Relaxed structures from a DFT study of a vacancy of O next to a vacancy of O in SiO2 (P3221)

They can include metastable forms, forms that only their symmetry keeps from distorting, and reference structures, such as a clean host or a free molecule. Many lattices were held, and may come from another functional. Learned potentials proposed many of the starting structures, and made any amorphous part.

A supercell with the defect (94 O and 48 Si atoms, charge +2), relaxed in r2SCAN:
142
Lattice="-12.2981 4.2602 0 -2.4596 -12.7805 0 7.3788 4.2602 10.8321" pbc="T T T"
Si -6.066 -10.487 0
Si -10.964 -2.014 0.01
Si -1.098 -2.038 0.05
Si -8.473 2.219 0.014
O -2.145 -6.259 0.375
O -11.944 2.673 0.541
O -4.578 -10.267 0.579
O -7.046 -6.013 0.627
O -12.016 -5.918 0.62
O -4.446 -1.949 0.58
O -9.48 -1.809 0.61
O -7.048 2.498 0.702
O -4.594 -6.796 1.147
O -9.529 1.697 1.14
O -2.133 -11.007 1.165
O -9.537 -6.66 1.169
O -11.972 -2.424 1.217
O -6.968 -2.43 1.196
O -4.565 1.79 1.196
O -1.915 -2.672 1.482
Si -1.212 -6.512 1.666
Si -10.958 2.116 1.721
Si -3.593 -10.725 1.781
Si -6.053 -6.534 1.791
Si -11.003 -6.406 1.786
Si -8.459 -2.228 1.786
Si -3.594 -2.282 1.892
Si -6.025 2.003 1.85
O 0.53 -3.448 2.278
O -1.672 0.685 2.444
O -6.601 -7.896 2.455
O -11.501 -7.784 2.454
O -1.652 -7.794 2.516
O -8.938 -3.614 2.471
O -6.513 0.596 2.475
O -1.398 -5.18 2.602
O -4.019 -3.663 2.567
Si -1 -3.65 2.702
O -3.538 -9.586 2.921
O -5.964 -5.397 2.941
O -10.933 -5.257 2.943
O -8.47 -1.092 2.936
O -3.522 -1.068 2.921
O 1.416 -1.067 2.902
O -5.984 3.108 3.024
Si -7.53 -8.496 3.634
Si -2.628 -8.456 3.621
Si -9.894 -4.229 3.598
Si -7.528 0.04 3.598
Si -2.625 0.11 3.607
Si -9.98 4.346 3.591
Si -5.072 -4.275 3.656
O -1.378 -3.013 4.1
O -8.493 -7.35 4.245
O -6 -3.066 4.176
O -8.463 1.214 4.188
O -3.581 1.233 4.239
O 1.343 1.202 4.22
O -3.598 -7.336 4.259
O -10.705 -3.003 4.386
O -1.709 -9.085 4.795
O -9.058 -4.87 4.824
O -6.698 -0.612 4.827
O -1.718 -0.524 4.786
O -9.082 3.704 4.77
O -4.146 3.72 4.835
O -4.217 -4.868 4.886
Si -8.531 -6.276 5.443
Si -6.18 -2.025 5.397
Si -1.276 -1.966 5.354
Si -8.562 2.305 5.383
Si 1.276 2.297 5.405
Si -3.654 -6.268 5.466
Si -3.639 2.317 5.45
Si 1.706 -6.807 5.904
O 0.223 -1.903 5.925
O 2.754 2.54 6.034
O -7.067 -6.028 6.068
O -2.167 -6.028 6.06
O -7.127 2.542 6.073
O -2.179 2.542 6.099
O -4.809 -1.801 6.195
O -7.315 -2.67 6.376
O -2.275 -2.491 6.495
O 2.696 -2.531 6.487
O -4.615 -6.806 6.648
O 0.324 -6.605 6.613
O -4.659 1.772 6.581
O 0.293 1.752 6.563
O -7.086 6.038 6.613
Si 1.234 -2.297 7.13
Si -6.126 1.99 7.216
Si -1.158 1.997 7.23
Si 3.724 1.98 7.202
Si -6.089 -6.545 7.251
Si -1.196 -6.485 7.252
Si -8.615 -2.508 7.278
Si -3.685 -2.289 7.252
O -1.598 -7.922 7.844
O 0.736 -3.673 7.816
O -6.69 0.593 7.8
O -1.722 0.618 7.841
O 3.197 0.592 7.812
O -4.114 -3.705 7.89
O -4.22 4.875 7.881
O -8.938 -3.842 8.122
O 3.727 -5.468 8.205
O 1.278 -1.138 8.256
O -6.024 -5.434 8.423
O -1.14 -5.389 8.422
O -3.549 -1.18 8.416
O -6.046 3.072 8.423
O -1.004 3.082 8.423
O 3.75 3.103 8.382
Si -7.64 -0.071 8.921
Si -0.178 -4.237 9.03
Si 2.256 -0.063 8.955
Si -2.625 -0.006 9.027
Si -0.041 4.217 9.035
Si -5.052 -4.311 9.056
Si -5.093 4.202 9.052
Si 2.209 -8.622 9.164
O 3.633 -3.263 9.556
O 1.342 -7.37 9.668
O -5.977 -3.15 9.683
O -1.095 -3.083 9.67
O -3.583 1.113 9.692
O 1.363 1.073 9.672
O -0.966 5.355 9.7
O -6.036 5.317 9.796
O -6.713 -0.693 10.085
O 3.201 -0.734 10.082
O -4.116 -4.932 10.213
O 0.778 -4.861 10.174
O -1.639 -0.569 10.178
O -4.105 3.631 10.192
O 0.967 3.615 10.157
O 5.401 3.474 10.441
Si 3.699 -2.132 10.709
Si -6.081 -1.991 10.804
Si -1.138 -1.954 10.829
Si 1.404 2.209 10.811
